Relaxed structures: amorphous SiO2/HfO2 with an oxide layer of 75% Al and 25% In

Each slab has the added oxide between SiO2 below and HfO2 above. Learned potentials melted, quenched and relaxed it. DFT then relaxed only its middle, for up to 12 steps.

A slab (Al6Hf24In2O108Si24), relaxed in r2SCAN:
164
Lattice="10.5 0 0 0 10.5 0 0 0 29" pbc="T T F"
O 7.487 4.775 5.387
O 4.785 4.361 5.496
O 6.222 2.207 5.659
O 9.976 4.324 5.82
O 2.153 3.563 5.856
Si 6.265 3.812 5.945
O 9.567 6.902 5.852
O 0.274 1.742 6.146
Si 8.825 5.439 6.149
O 1.538 8.068 6.072
O 9.984 9.557 6.241
O 6.051 10.086 6.219
O 8.296 1.01 6.312
Si 0.625 3.317 6.39
Si 3.409 4.463 6.379
O 2.889 5.972 6.4
O 4.306 8.141 6.476
Si 6.728 1.001 6.643
Si 10.488 8.053 6.59
Si 9.77 0.587 6.733
Si 2.859 7.511 6.84
Si 5.507 8.925 7.222
O 6.395 3.799 7.565
O 8.242 5.737 7.636
O 6.797 7.999 7.66
O 0.604 3.731 7.944
O 3.838 4.085 7.913
O 0.049 7.833 8.241
O 9.853 0.628 8.34
O 6.477 1.127 8.27
O 2.609 7.785 8.424
Si 7.15 6.618 8.453
O 4.895 9.647 8.54
Si 5.287 4.387 8.575
O 5.663 5.964 8.641
Si 5.371 0.501 9.255
Si 1.263 8.105 9.28
Si 1.171 3.343 9.432
O 4.105 1.467 9.523
O 1.262 1.744 9.567
Si 0.274 0.491 9.658
O 1.192 9.672 9.674
O 5.239 3.741 10.043
O 7.61 6.928 9.979
O 2.615 3.67 10.147
O 0.056 4.086 10.314
Si 3.967 2.805 10.447
O 6.156 0.205 10.617
O 1.106 7.222 10.607
O 9.959 0.621 11.065
Si 7.745 7.227 11.56
Si 10.438 4.139 11.921
O 9.285 7.074 11.915
O 4.111 2.361 12.008
O 7.197 8.694 11.96
Si 6.143 9.919 12.005
Si 0.412 6.987 12.069
O 8.877 4.214 12.219
O 4.658 9.394 12.331
O 0.535 2.684 12.43
O 0.721 5.429 12.481
O 6.89 6.121 12.525
Si 10.39 1.141 12.555
O 6.48 3.627 12.686
O 3.906 6.877 12.839
O 1.246 0.351 13.068
O 6.509 0.575 13.111
Si 7.629 4.638 13.138
O 0.819 8.055 13.146
Al 5.653 2.24 13.308
In 2.602 1.977 13.488
Si 4.112 8.355 13.475
O 9.191 1.036 13.572
Al 5.285 6.163 13.659
Al 1.327 9.355 14.154
O 5.454 7.861 14.378
O 3.04 9.12 14.361
Al 7.717 0.956 14.456
O 4.374 1.998 14.497
O 8.141 5.113 14.579
O 5.241 4.888 14.781
O 6.811 2.349 14.894
O 1.46 2.601 14.992
O 8.47 7.851 15.133
Al 9.121 6.236 15.54
O 0.35 9.698 15.541
O 0.267 5.824 15.833
O 7.769 10.29 15.764
Al 9.25 9.235 15.893
Hf 5.291 3.294 15.974
In 6.539 8.246 16.074
Si 2.036 2.578 16.471
O 3.472 3.262 16.754
O 2.179 1.024 17.061
O 8.832 6.502 17.32
O 1.087 3.4 17.484
O 6.08 6.909 17.534
O 5.65 1.498 17.6
O 6.032 4.084 17.645
O 5.679 9.48 17.57
O 9.224 9.237 17.653
O 9.288 1.226 17.812
Hf 0.248 5.35 17.75
O 9.034 4.127 18.003
Hf 0.552 0.091 18.146
Hf 3.922 0.202 18.136
Hf 7.421 0.398 18.073
O 2.292 9.193 18.174
Hf 7.385 5.461 18.286
O 2.155 5.622 18.46
O 3.707 1.853 19.23
O 0.187 6.92 19.178
Hf 9.42 2.699 19.338
Hf 5.619 2.933 19.336
Hf 2.288 3.464 19.315
Hf 5.698 8.116 19.307
O 0.745 1.656 19.379
Hf 2.228 7.506 19.365
Hf 9.14 8.12 19.374
O 7.442 1.816 19.458
O 4.094 7.085 19.589
O 7.469 6.986 19.674
O 7.445 9.592 19.654
O 0.402 4.203 19.841
O 4.073 4.248 19.844
O 0.211 9.514 19.804
O 4.339 9.747 19.781
O 7.231 4.296 19.891
O 2.205 3.113 21.448
O 5.707 3.11 21.446
O 9.202 3.112 21.445
O 5.703 8.361 21.445
O 9.204 8.361 21.448
O 2.209 8.363 21.452
O 2.205 0.391 21.644
O 5.703 0.389 21.645
O 9.204 0.388 21.642
O 2.206 5.641 21.642
O 5.705 5.638 21.64
O 9.205 5.64 21.642
Hf 0.454 4.528 21.93
Hf 3.955 4.526 21.928
Hf 7.454 4.526 21.929
Hf 0.454 9.777 21.933
Hf 3.954 9.776 21.933
Hf 7.453 9.776 21.93
Hf 2.205 1.863 23.032
Hf 5.704 1.864 23.033
Hf 9.203 1.864 23.03
Hf 2.207 7.112 23.034
Hf 5.705 7.113 23.03
Hf 9.205 7.113 23.033
O 0.452 3.16 23.403
O 3.956 3.159 23.404
O 7.455 3.16 23.406
O 0.454 8.409 23.408
O 3.958 8.408 23.41
O 7.452 8.409 23.405
O 0.454 0.718 23.457
O 3.953 0.717 23.459
O 7.455 0.718 23.455
O 0.456 5.967 23.456
O 3.956 5.965 23.455
O 7.455 5.967 23.454

A slab (Al6Hf24In2O108Si24), relaxed in r2SCAN:
164
Lattice="10.5 0 0 0 10.5 0 0 0 29" pbc="T T F"
O 8.751 1.072 5.403
O 0.899 1.515 5.52
O 9.747 3.645 5.611
O 7.981 8.925 5.681
O 6.188 0.344 5.881
O 3.649 1.097 5.935
O 9.071 6.394 5.887
Si 9.928 2.061 5.991
Si 7.746 10.481 6.121
O 7.373 4.471 6.26
Si 8.949 4.845 6.392
Si 2.13 1.106 6.519
Si 8.864 7.868 6.562
O 10.311 8.581 6.641
Si 5.07 1.144 6.733
O 5.533 2.681 6.9
O 1.906 10.106 7.095
Si 6.373 3.944 7.41
O 9.815 1.931 7.62
O 8.029 0.079 7.726
O 2.064 2.247 7.652
O 5.334 5.141 7.751
Si 0.784 9.171 7.778
O 9.45 4.824 7.949
O 8.181 7.773 8.047
O 4.922 0.519 8.233
O 1.421 7.861 8.464
Si 9.256 0.728 8.559
O 7.304 3.575 8.704
O 10.433 10.126 8.791
O 3.167 4.187 8.9
Si 4.35 5.271 9.02
Si 2.384 2.801 9.115
O 3.718 6.763 9.099
Si 8.483 4.609 9.229
Si 7.75 7.58 9.601
Si 2.59 7.725 9.629
Si 4.673 1.177 9.705
O 0.983 3.166 9.779
O 7.791 5.953 9.783
O 6.25 8.2 9.774
O 8.574 1.176 9.912
O 3.114 1.59 9.918
O 5.444 2.527 10.006
O 3.573 8.955 10.107
O 9.111 3.84 10.524
O 4.967 5.081 10.503
Si 5.135 9.006 10.642
O 5.366 0.105 10.72
O 8.731 8.175 10.758
In 7.2 2.307 10.901
O 1.904 7.129 10.964
Si 0.039 3.154 11.051
O 10.396 1.667 11.616
Si 4.731 4.709 12.058
O 0.636 4.124 12.174
O 5.351 8.525 12.175
Si 9.156 8.47 12.321
O 6.061 3.884 12.479
O 3.264 4.053 12.481
Si 1.655 7.478 12.527
O 0.264 8.265 12.59
O 8.914 10.053 12.61
O 8.047 2.082 12.73
Si 9.363 1.119 12.76
O 4.613 6.122 12.828
O 2.972 8.264 13.145
Si 1.843 4.505 13.172
Si 4.514 7.647 13.22
O 8.37 7.477 13.329
O 1.65 6.108 13.38
Al 7.049 3.718 13.963
O 10.231 1.337 14.087
O 8.742 4.436 14.087
Al 8.148 6.128 14.403
O 1.463 3.91 14.656
O 6.399 2.368 14.81
O 6.561 5.446 14.788
O 4.922 7.806 14.783
O 3.866 1.094 14.899
O 1.6 9.585 15.191
Si 5.398 1.318 15.435
O 5.934 10.266 15.441
O 4.142 4.516 15.482
Hf 10.171 4.297 15.643
Hf 3.488 9.36 15.576
Hf 0.331 0.439 15.688
O 9.161 6.193 15.864
In 3.168 2.857 16.137
O 8.889 0.085 16.206
Hf 5.012 6.039 16.155
O 3.047 7.514 16.416
Al 7.336 9.871 16.375
O 9.362 2.789 16.461
O 1.49 1.797 16.561
O 5.085 1.925 16.941
O 7.428 8.337 17.195
O 0.46 5.095 17.449
O 3.565 10.071 17.369
O 6.801 5.69 17.572
Hf 8.677 6.84 17.745
O 3.683 5.64 17.811
Hf 1.86 6.737 17.84
O 0.038 7.79 17.758
O 0.227 0.233 17.892
O 7.025 0.342 17.871
Hf 8.944 1.503 17.98
Al 1.432 1.666 18.426
O 2.725 2.906 18.393
Al 5.884 1.723 18.505
O 7.498 2.681 18.65
O -0.001 2.695 18.934
Hf 6.876 4.531 19.235
O 2.03 8.264 19.216
O 5.305 8.419 19.201
O 5.266 3.212 19.26
Hf 3.65 4.381 19.326
Al 0.123 4.457 19.253
Hf 0.062 9.26 19.265
Hf 7.029 9.33 19.302
Hf 3.673 9.549 19.251
O 8.948 5.333 19.386
O 8.722 8.167 19.441
O 8.894 0.246 19.717
O 1.932 0.445 19.708
O 5.319 0.477 19.714
O 1.691 5.412 19.66
O 5.318 5.621 19.862
O 0.092 4.423 21.384
O 3.584 4.415 21.381
O 7.085 4.416 21.379
O 0.084 9.672 21.379
O 3.586 9.667 21.377
O 7.089 9.666 21.377
O 0.087 1.7 21.57
O 3.587 1.693 21.574
O 7.089 1.692 21.573
O 0.089 6.948 21.573
O 3.587 6.942 21.576
O 7.088 6.942 21.574
Hf 1.835 0.582 21.859
Hf 5.336 0.579 21.861
Hf 8.839 0.58 21.863
Hf 1.837 5.83 21.868
Hf 5.337 5.829 21.864
Hf 8.839 5.831 21.863
Hf 0.088 3.166 22.965
Hf 3.586 3.164 22.965
Hf 7.088 3.164 22.962
Hf 0.088 8.418 22.963
Hf 3.588 8.416 22.961
Hf 7.089 8.415 22.962
O 1.837 4.459 23.344
O 5.335 4.457 23.337
O 8.835 4.458 23.334
O 1.836 9.71 23.332
O 5.337 9.708 23.334
O 8.835 9.709 23.337
O 1.835 2.016 23.388
O 5.338 2.016 23.387
O 8.839 2.017 23.39
O 1.837 7.269 23.391
O 5.338 7.267 23.388
O 8.839 7.267 23.39

A slab (Al6Hf24In2O108Si24), relaxed in r2SCAN:
164
Lattice="10.5 0 0 0 10.5 0 0 0 29" pbc="T T F"
O 8.5 3.417 5.052
O 6.526 1.433 5.57
Si 7.221 2.867 5.972
O 3.839 0.305 6.14
O 5.876 3.805 6.184
Si 9.366 3.855 6.441
Si 5.399 0.698 6.537
O 9.153 5.465 6.594
O 0.466 3.497 6.661
O 6.089 9.77 6.804
O 1.533 9.385 6.991
Si 2.679 0.043 7.288
O 8.234 2.994 7.324
O 3.312 3.668 7.285
O 7.688 7.738 7.382
O 1.906 1.447 7.52
Si 4.943 3.433 7.495
Si 1.785 3.06 7.587
O 5.182 1.82 7.727
Si 8.811 6.591 7.715
O 10.291 7.312 7.907
Si 6.584 8.789 7.972
Si 1.046 8.331 8.17
O 2.461 7.602 8.613
O 5.242 8.067 8.594
O 3.459 9.999 8.634
O 5.672 4.279 8.675
O 8.081 5.749 8.912
O 7.314 9.8 9.021
O 1.367 3.552 9.083
Si 3.756 8.474 9.166
O 0.505 9.265 9.384
Si 6.73 5.103 9.586
O 5.915 6.241 10.474
O 5.529 0.321 10.65
Si 1.219 3.882 10.642
Si 7.001 10.121 10.632
O 3.879 8.718 10.759
O 1.889 5.36 10.918
Si 0.283 9.064 10.939
O 10.152 3.881 11.049
O 7.188 4.33 10.97
O 8.205 0.513 11.239
O 9.32 8.463 11.357
O 0.303 0.083 11.499
O 1.381 8.007 11.492
Si 4.266 10.147 11.453
O 3.053 0.664 11.574
O 1.938 2.846 11.616
Si 6.53 5.578 11.87
Si 1.28 6.435 11.935
O 6.796 9.007 11.852
O 10.167 6.164 11.972
Si 9.471 0.67 12.221
O 7.626 6.622 12.449
Si 9.075 7.255 12.446
Si 2.695 1.852 12.624
Si 9.761 3.727 12.637
O 9.482 2.151 12.704
O 5.467 5.169 12.981
O 4.67 9.888 13.007
O 3.946 2.594 13.313
Si 6.116 9.243 13.33
O 8.418 4.321 13.388
O 1.813 6.391 13.47
O 0.473 4.116 13.587
O 9.749 10.417 13.71
O 1.707 1.207 13.813
O 9.583 7.705 13.932
O 6.933 10.454 14.146
O 5.938 7.984 14.287
O 1.536 9.072 14.314
Al 0.822 7.521 14.384
Si 0.824 10.493 14.412
Hf 4.715 4.123 14.463
O 6.524 3.183 14.891
Si 8.014 3.878 14.902
Al 1.232 4.814 14.954
O 2.923 4.449 15.263
O 8.911 2.671 15.446
In 8.652 9.977 15.547
Hf 5.895 1.124 15.551
O 0.391 6.338 15.645
O 0.254 0.075 15.949
O 8.193 5.175 15.914
O 5.175 5.715 15.921
O 4.354 2.37 16.009
Al 9.15 6.674 16.13
O 7.982 8.064 16.07
O 4.975 9.91 16.062
O 0.981 3.479 16.183
Hf 5.787 7.764 16.267
Al 2.706 3.025 16.545
O 7.365 0.607 16.834
Al 9.981 2.901 16.756
O 4.018 7.425 17.554
O 2.263 1.633 17.691
O 9.936 1.567 17.852
Hf 4.638 5.369 17.891
O 6.491 6.563 17.927
O 9.374 6.65 17.92
O 3.099 4.047 17.997
In 4.378 10.205 18.039
Hf 0.837 0.123 18.122
O 9.459 3.912 18.107
O 6.215 4 18.196
O 6.3 9.134 18.175
O 2.497 9.427 18.234
O 9.449 9.528 18.247
Hf 7.951 5.152 18.512
Al 7.761 10.255 18.537
O 4.597 1.375 19.162
O 7.721 1.282 19.449
Hf 2.664 2.637 19.543
Hf 2.945 7.834 19.458
Hf 9.482 7.873 19.532
Hf 9.722 2.512 19.644
Hf 6.125 2.585 19.681
O 4.468 6.383 19.727
Hf 6.176 7.674 19.67
O 0.887 1.057 19.868
O 0.932 8.228 19.877
O 7.911 6.507 20.021
O 0.94 3.658 20.069
O 7.959 3.775 20.138
O 4.438 9.003 20.076
O 7.849 9.078 20.099
O 4.382 3.647 20.195
O 2.667 2.554 21.762
O 6.164 2.558 21.764
O 9.67 2.561 21.76
O 2.669 7.805 21.753
O 6.168 7.809 21.757
O 9.668 7.811 21.761
O 2.668 5.08 21.949
O 6.17 10.337 21.95
O 9.67 10.337 21.947
O 6.17 5.084 21.951
O 9.667 5.088 21.958
O 2.67 10.332 21.955
Hf 0.915 3.969 22.244
Hf 4.418 3.965 22.243
Hf 7.919 3.971 22.245
Hf 0.919 9.219 22.239
Hf 4.42 9.219 22.239
Hf 7.92 9.22 22.239
Hf 2.669 1.303 23.346
Hf 6.17 1.302 23.345
Hf 9.67 1.304 23.341
Hf 2.67 6.553 23.336
Hf 6.169 6.555 23.34
Hf 9.669 6.558 23.346
O 0.915 2.596 23.718
O 4.414 2.598 23.722
O 7.921 2.596 23.715
O 0.921 7.848 23.712
O 4.418 7.848 23.711
O 7.918 7.85 23.713
O 0.917 0.154 23.768
O 4.422 0.156 23.767
O 7.92 0.154 23.767
O 0.921 5.407 23.769
O 4.419 5.406 23.763
O 7.917 5.408 23.774

A slab (Al6Hf24In2O108Si24), relaxed in r2SCAN:
164
Lattice="10.5 0 0 0 10.5 0 0 0 29" pbc="T T F"
O 1.021 2.878 5.504
O 8.848 3.365 5.484
O 9.662 0.844 5.635
O 8.934 8.699 5.631
O 3.728 3.622 5.67
O 1.872 5.429 5.691
O 8.555 5.945 5.714
O 5.6 1.878 5.972
Si 10.038 2.383 6.024
O 6.349 4.383 5.966
Si 2.183 3.877 6.099
Si 7.954 4.515 6.23
O 3.03 7.819 6.318
Si 5.149 3.364 6.418
Si 9.135 7.288 6.433
Si 8.817 10.15 6.366
O 4.617 9.996 6.487
O 7.244 10.468 6.483
Si 1.817 6.752 6.646
O 0.26 7.228 6.611
Si 5.798 0.552 6.863
Si 4.233 8.568 7.153
O 5.679 7.827 7.348
O 10.024 2.492 7.652
O 2.139 3.711 7.72
O 8.171 4.303 7.846
O 8.223 7.359 7.792
O 9.385 9.998 7.867
O 4.959 3.397 8.045
O 2.187 6.271 8.158
O 5.723 0.973 8.445
Si 6.803 7.678 8.517
Si 9.48 3.697 8.594
O 0.044 4.913 8.696
O 3.749 8.803 8.667
O 1.15 9.013 8.665
Si 1.66 4.864 8.753
Si 10.202 9.527 9.149
Si 5.402 2.366 9.22
O 6.886 8.997 9.446
O 6.39 6.452 9.502
Si 2.455 8.837 9.644
O 9.345 8.448 10.043
O 9.352 3.131 10.085
O 10.38 0.276 10.163
O 6.615 2.955 10.162
O 2.229 4.557 10.214
O 4.243 2.18 10.331
O 2.316 7.478 10.535
Si 7.905 8.871 10.722
O 2.56 10.006 10.774
Si 6.188 6.583 11.107
O 8.094 10.323 11.409
O 4.695 6.985 11.491
Si 9.701 0.18 11.647
Si 6.752 3.586 11.649
O 7.287 7.669 11.642
Si 9.655 3.121 11.67
O 6.352 5.12 11.744
Si 1.988 4.395 11.8
Si 4.145 2.144 11.944
Si 3.152 7.166 11.885
O 0.409 4.085 12.059
O 9.93 1.661 12.258
O 2.939 3.171 12.304
O 8.208 3.507 12.316
Si 2.872 10.053 12.393
O 4.131 0.626 12.452
O 2.533 5.772 12.524
O 5.622 2.748 12.621
O 10.237 9.53 12.58
O 3.134 8.489 12.823
O 1.83 0.205 13.406
Al 0.248 9.741 14.234
Al 5.563 2.735 14.593
O 6.105 9.274 14.609
O 3.879 2.415 14.766
O 10.246 5.721 14.804
O 9.222 8.7 14.899
O 1.513 3.373 14.998
O 5.567 4.474 14.961
O 1.275 8.462 15.037
O 0.25 0.641 15.283
Hf 2.088 1.278 15.349
In 3.369 4.499 15.306
Al 7.494 8.467 15.33
O 8.23 3.941 15.544
O 6.483 1.631 15.607
O 3.329 10.086 15.575
Hf 10.29 4.019 15.74
O 7.502 6.764 15.78
Al 6.958 5.146 15.89
Hf 10.336 7.356 15.859
O 2.91 6.458 15.969
Al 2.794 8.385 16.11
Hf 5.326 10.183 16.138
O 7.17 9.278 16.894
Hf 7.646 2.525 17.078
O 4.39 8.525 17.126
O 9.673 2.483 17.181
O 1.866 1.722 17.312
O 0.398 5.177 17.305
O 3.428 4.285 17.444
O 4.472 1.287 17.549
O 6.675 4.317 17.532
O 9.576 7.944 17.639
O 1.736 7.959 17.572
Hf 2.296 6.003 17.977
Al 3.075 2.684 18.209
Hf 7.745 8.271 18.599
O 7.069 1.65 18.672
Hf 0.285 1.723 18.843
O 6.245 6.903 18.904
In 5.388 4.886 19.12
Hf 4.674 8.29 19.114
O 0.903 10.334 19.062
O 1.48 3.274 19.193
Hf 0.296 8.506 19.199
O 6.234 9.574 19.188
Hf 5.335 0.959 19.285
Hf 10.161 4.901 19.286
O 3.75 6.383 19.427
O 1.06 6.416 19.505
O 4.246 2.913 19.585
O 9.291 3.081 19.64
O 8.885 6.385 19.628
O 8.975 9.489 19.624
O 3.793 9.991 19.717
O 5.055 1.212 21.306
O 10.302 1.209 21.287
O 5.053 4.71 21.305
O 10.302 4.704 21.291
O 5.055 8.206 21.305
O 10.303 8.209 21.288
O 2.527 1.208 21.493
O 7.774 1.205 21.49
O 2.528 4.704 21.496
O 7.773 4.706 21.484
O 2.529 8.209 21.495
O 7.774 8.205 21.481
Hf 3.645 2.955 21.792
Hf 8.891 2.956 21.768
Hf 3.646 6.457 21.789
Hf 8.893 6.455 21.768
Hf 3.643 9.958 21.788
Hf 8.891 9.955 21.767
Hf 1.05 1.205 22.877
Hf 6.31 1.204 22.888
Hf 1.054 4.703 22.878
Hf 6.31 4.705 22.885
Hf 1.054 8.206 22.876
Hf 6.311 8.203 22.883
O 10.26 2.955 23.243
O 10.261 6.456 23.243
O 10.258 9.961 23.242
O 2.202 2.953 23.313
O 5.016 2.959 23.265
O 7.458 2.956 23.301
O 2.2 6.456 23.305
O 5.014 6.457 23.265
O 7.459 6.455 23.299
O 7.458 9.95 23.302
O 2.199 9.956 23.309
O 5.014 9.958 23.26

A slab (Al6Hf24In2O108Si24), relaxed in r2SCAN:
164
Lattice="10.5 0 0 0 10.5 0 0 0 29" pbc="T T F"
O 0.058 4.29 5.341
O 0.013 8.662 5.333
O 9.067 2.102 5.45
O 8.322 10.027 5.412
O 1.52 6.485 5.584
O 8.272 7.332 5.607
O 6.614 1.457 5.731
O 2.605 4.09 5.706
O 2.578 8.879 5.673
O 8.034 4.657 5.804
Si 9.26 3.594 6.01
Si 9.034 8.709 5.983
Si 8.101 0.973 6.086
Si 1.323 4.971 6.081
Si 1.286 8.006 6.062
O 4.821 10.1 6.097
O 4.25 2.17 6.19
O 4.728 7.453 6.228
O 4.949 4.838 6.529
Si 3.943 8.838 6.523
Si 5.319 1.043 6.587
Si 3.852 3.66 6.619
Si 8.076 6.075 6.611
Si 5.199 6.271 7.233
O 6.773 6.34 7.494
O 9.481 3.463 7.628
O 9.126 8.83 7.607
O 8.233 0.871 7.709
O 1.112 4.947 7.709
O 9.29 6.03 7.692
O 1.049 8.034 7.674
O 3.565 8.89 8.102
O 5.707 0.946 8.177
O 3.523 3.583 8.179
Si 10.117 4.784 8.331
Si 10.39 8.672 8.61
O 4.507 6.543 8.681
Si 7.152 0.854 8.928
O 1.491 1.993 8.956
O 0.713 10.061 8.952
Si 3.624 7.756 9.261
Si 2.771 2.903 9.413
O 2.269 7.105 9.744
Si 0.844 0.827 9.909
O 7.17 2.184 9.938
O 9.806 4.787 9.908
O 10.109 8.007 10.015
O 7.571 10.161 9.986
O 3.802 1.952 10.27
O 2.116 4.018 10.373
O 4.305 8.506 10.532
O 9.842 0.859 10.565
Al 1.087 7.613 10.86
Si 8.676 10.42 11.165
O 1.742 0.841 11.272
Si 7.42 2.587 11.482
Si 9.588 4.983 11.547
O 0.6 6.08 11.544
Si 3.262 1.276 11.677
O 8.324 3.871 11.723
Si 1.59 4.767 11.677
Si 3.563 8.823 11.937
O 1.967 8.623 11.96
O 8.995 9.143 12.111
O 8.033 1.117 12.17
O 3.961 10.399 12.248
O 0.277 3.986 12.339
O 2.936 5.36 12.288
O 8.777 6.304 12.317
O 6.185 2.622 12.558
O 3.421 2.462 12.76
O 4.206 7.726 12.993
Si 8.536 7.789 12.957
Al 4.775 3.429 13.272
Si 3.86 6.161 13.344
O 5.139 5.155 13.447
O 7.032 8.142 13.4
In 7.322 1.232 14.148
O 9.481 7.792 14.398
O 2.981 6.101 14.688
Al 6.213 8.691 14.836
O 9.188 0.348 15.002
O 1.682 1.876 14.992
O 4.733 3.062 15.043
O 7.903 2.98 15.059
O 6.066 10.479 15.159
Hf 10.311 2.183 15.257
O 10.498 4.234 15.556
In 9.395 5.992 15.594
O 5.048 7.661 15.698
Al 9.148 9.171 15.679
Al 3.211 2.293 15.757
O 7.544 8.477 16.022
Hf 6.355 3.933 16.103
Al 3.801 6.416 16.125
O 7.547 5.607 16.439
O 4.072 1.192 16.863
O 5.007 5.408 16.997
O 2.653 3.321 17.131
O 10.11 8.87 17.131
O 10.454 2.153 17.185
Hf 6.022 0.587 17.272
O 2.513 6.287 17.341
O 6.43 2.603 17.444
Hf 6.292 7.235 17.351
O 10.355 6.084 17.501
Hf 0.771 4.153 17.563
O 5.728 9.213 17.807
O 2.628 9.078 17.898
O 8.016 0.374 18.04
Hf 1.204 7.732 18.106
O 7.898 7.5 18.482
Hf 3.649 2.208 18.685
O 9.546 3.917 18.665
O 4.832 7.251 18.842
Hf 9.239 1.852 18.926
Hf 8.977 9.233 18.985
Hf 3.593 5.633 19.092
Hf 4.112 9.184 19.149
O 5.061 0.698 19.21
Hf 8.739 5.781 19.224
O 1.731 4.513 19.367
O 10.227 0.213 19.51
O 2.143 1.472 19.516
O 4.418 3.869 19.489
O 7.088 4.723 19.625
O 10.293 7.799 19.605
O 2.251 7.124 19.831
O 7.872 1.812 20.465
O 10.386 2.402 20.693
O 2.934 9.811 20.73
O 10.108 5.536 20.813
O 7.93 6.667 20.892
O 8.102 9.498 20.947
O 4.513 5.881 21.008
O 5.417 9.255 21.089
Hf 1.306 0.705 21.289
Hf 1.02 4.05 21.253
Hf 6.005 4.362 21.274
Hf 6.446 0.601 21.357
O 5.31 2.441 21.429
Hf 0.912 7.311 21.511
O 0.454 9.28 21.625
O 2.333 2.6 21.78
Hf 6.584 7.784 22.036
Hf 9.004 2.286 22.199
O 7.638 3.781 22.321
O 1.948 5.506 22.26
Hf 8.793 5.594 22.416
Hf 3.792 9.421 22.492
O 6.515 5.857 22.723
O 2.496 7.834 22.718
Hf 9.177 9.564 22.658
O 10.325 0.836 22.81
O 10.1 3.974 22.842
Hf 3.803 6.094 22.823
O 7.827 0.742 22.865
Hf 3.919 2.191 22.862
O 9.876 7.254 22.902
O 2.597 0.483 23.022
O 5.111 0.502 22.982
O 4.25 4.141 23.337
O 4.881 7.807 23.256
O 7.643 8.542 23.429

A slab (Al6Hf24In2O108Si24), relaxed in r2SCAN:
164
Lattice="10.5 0 0 0 10.5 0 0 0 28" pbc="T T F"
O 4.976 3.59 5.135
O 7.311 4.863 5.187
O 5.118 6.359 5.196
O 6.064 8.851 5.248
O 5.819 0.955 5.337
O 8.697 2.614 5.441
O 8.28 0.032 5.468
O 0.345 1.408 5.514
O 3.318 1.573 5.614
Si 5.746 4.946 5.652
Si 4.845 2.131 5.887
O 9.864 5.05 5.945
Si 5.002 7.804 5.925
O 3.46 8.271 5.851
Si 6.719 10.214 5.872
Si 9.296 1.217 6.018
Si 8.514 4.124 5.999
Si 1.825 1.175 6.192
O 1.703 10.051 6.197
O 1.164 7.209 6.403
Si 2.095 8.552 6.677
Si 0.31 5.913 6.977
O 5.679 4.941 7.285
O 5.481 2.404 7.397
O 1.847 2.175 7.48
O 7.958 3.794 7.496
O 5.318 7.782 7.525
O 6.62 9.999 7.51
O 9.252 0.925 7.647
O 1.253 4.799 7.709
Si 6.4 3.652 7.968
O 9.771 6.56 8.002
O 2.117 8.838 8.276
Si 1.799 3.466 8.458
Si 5.643 9.071 8.459
O 8.858 8.914 8.676
O 4.357 10.012 8.777
O 3.312 3.784 8.947
Si 9.055 0.024 8.957
Si 9.362 7.447 9.256
Si 2.905 9.724 9.428
O 6.052 3.768 9.522
O 2.348 0.69 9.786
O 0.933 2.87 9.751
O 10.369 0.287 9.853
O 7.848 0.606 9.89
O 7.992 6.894 9.926
O 5.993 8.531 9.909
Si 4.495 3.964 10.042
O 0.043 7.322 10.349
Si 0.989 1.345 10.356
O 4.352 5.435 10.656
Si 7.1 7.861 10.843
O 2.964 9.008 10.899
O 4.387 2.747 11.109
Si 7.656 0.279 11.47
O 7.763 9.153 11.588
O 6.242 0.913 11.926
O 0.89 1.258 11.997
Si 0.096 6.961 11.972
O 6.355 7.005 12.021
Al 4.709 6.293 12.068
Si 5.337 2.222 12.305
O 8.843 0.81 12.434
O 0.986 5.677 12.398
O 9.055 6.965 12.427
Si 2.552 8.612 12.419
O 1 8.245 12.52
O 6.342 3.425 12.806
O 3.614 7.44 12.816
Si 10.28 0.945 13.161
O 4.498 5.19 13.445
O 4.326 1.882 13.492
Al 7.641 7.106 13.479
O 2.863 9.608 13.74
Si 5.895 4.481 13.968
In 2.262 5.469 14.005
O 10.277 2.195 14.208
O 6.975 5.645 14.228
O 6.772 8.604 14.166
O 0.104 10.172 14.184
In 4.817 9.126 14.612
O 8.764 7.271 14.927
O 2.335 3.665 15.058
Al 1.679 10.073 15.085
O 8.186 0.721 15.246
O 8.795 4.016 15.197
O 5.521 3.697 15.32
Hf 8.479 9.295 15.315
Hf 4.005 2.199 15.397
Al 0.996 2.59 15.442
O 1.622 6.716 15.435
O 5.071 0.431 15.546
O 2.141 1.221 15.516
Al 8.808 2.353 15.557
Al 8.584 5.64 15.632
O 4.527 8.469 16.572
O 1.931 9.207 16.574
O 10.377 2.331 16.837
O 7.304 5.736 16.941
O 9.872 5.924 16.932
O 9.764 9.002 16.855
O 7.156 9.137 16.89
O 7.521 2.397 16.953
Hf 0.804 7.482 17.01
O 4.745 5.665 17.061
Hf 6.223 0.644 17.26
O 4.921 2.27 17.253
Hf 6.07 3.987 17.449
Hf 5.947 7.329 17.446
O 2.347 3.877 18.221
O 2.313 7.264 18.329
Hf 3.39 9.224 18.279
O 2.492 0.522 18.52
O 7.801 0.482 18.636
Hf 8.861 2.312 18.574
Hf 3.421 5.495 18.591
Hf 8.781 5.736 18.6
Hf 8.662 9.105 18.575
O 5.071 10.359 18.648
Hf 1.477 2.131 18.728
O 7.654 4.025 18.812
O 7.545 7.442 18.798
O 4.793 7.498 19.026
O 10.103 7.525 19.009
O 10.33 0.851 19.073
O 10.219 3.829 19.094
O 4.978 4.225 19.098
O 3.662 2.248 20.677
O 8.913 2.243 20.676
O 3.665 5.74 20.672
O 8.912 5.745 20.672
O 3.662 9.257 20.669
O 8.911 9.256 20.668
O 0.938 2.246 20.875
O 6.188 2.242 20.866
O 0.935 5.743 20.869
O 6.186 5.738 20.873
O 0.935 9.247 20.865
O 6.185 9.242 20.869
Hf 5.069 0.493 21.158
Hf 10.319 0.495 21.16
Hf 5.07 3.989 21.163
Hf 10.321 3.992 21.164
Hf 5.075 7.491 21.159
Hf 10.322 7.495 21.156
Hf 2.406 2.244 22.263
Hf 7.653 2.24 22.258
Hf 2.407 5.743 22.255
Hf 7.658 5.739 22.257
Hf 2.406 9.247 22.253
Hf 7.658 9.244 22.255
O 3.696 0.495 22.631
O 8.944 0.492 22.633
O 3.697 3.994 22.635
O 8.945 3.994 22.632
O 3.699 7.496 22.625
O 8.949 7.496 22.625
O 1.254 0.492 22.687
O 6.502 0.493 22.684
O 1.257 3.997 22.689
O 6.505 3.988 22.688
O 1.26 7.495 22.678
O 6.511 7.49 22.684
